Relaxed point defects in Sc3GeS2 (Immm)

Each is one defect in a periodic cell, named by the atoms that it adds and removes. Nearby atoms may have rearranged, and its site needn't be the most stable one. Unless it was free, the lattice is the bulk crystal's, which may come from another functional.

One interstitial He atom (Ge8HeS16Sc24), relaxed in r2SCAN with the lattice free:
49
Lattice="7.5566 5.3367 0.01 7.5566 -5.3367 -0.01 0 5.3155 -11.3205" pbc="T T T"
Ge 7.571 2.628 -11.308
Sc 3.776 5.295 -11.305
Sc 7.565 5.295 -11.305
Sc 11.332 5.288 -11.312
Ge 3.778 7.957 -11.304
Ge 7.563 7.957 -11.304
Ge 11.327 7.965 -11.298
Sc 7.566 10.625 -11.302
Sc 5.67 2.68 -9.505
S 13.227 5.209 -9.477
Sc 9.465 2.636 -9.422
S 1.893 5.304 -9.407
S 5.67 5.29 -9.403
S 9.448 5.304 -9.407
Sc 5.67 7.939 -9.434
Sc 9.432 7.973 -9.412
He 5.67 1.563 -7.848
Sc 7.617 -0.058 -7.511
S 11.352 2.644 -7.531
S 3.657 2.688 -7.488
S 7.684 2.688 -7.488
Sc 3.774 5.316 -7.503
Sc 7.567 5.316 -7.503
Sc 11.281 5.279 -7.501
S 7.545 7.981 -7.521
Ge 5.67 -0.011 -5.644
Ge 9.453 -0.007 -5.62
Sc 1.852 2.664 -5.612
Sc 5.67 2.683 -5.563
Sc 9.488 2.664 -5.612
Sc 13.227 2.655 -5.627
Ge 5.67 5.326 -5.626
Ge 9.445 5.329 -5.61
S 7.549 -2.684 -3.738
Sc 3.788 -0.018 -3.748
Sc 7.553 -0.018 -3.748
Sc 11.344 -0.014 -3.746
S 3.779 2.654 -3.737
S 7.562 2.654 -3.737
S 11.348 2.653 -3.728
Sc 7.553 5.322 -3.736
Sc 5.67 -2.685 -1.863
Sc 9.449 -2.687 -1.875
S 1.893 -0.018 -1.874
S 5.67 -0.018 -1.872
S 9.448 -0.018 -1.874
S 13.227 -0.021 -1.869
Sc 5.67 2.645 -1.854
Sc 9.448 2.65 -1.865
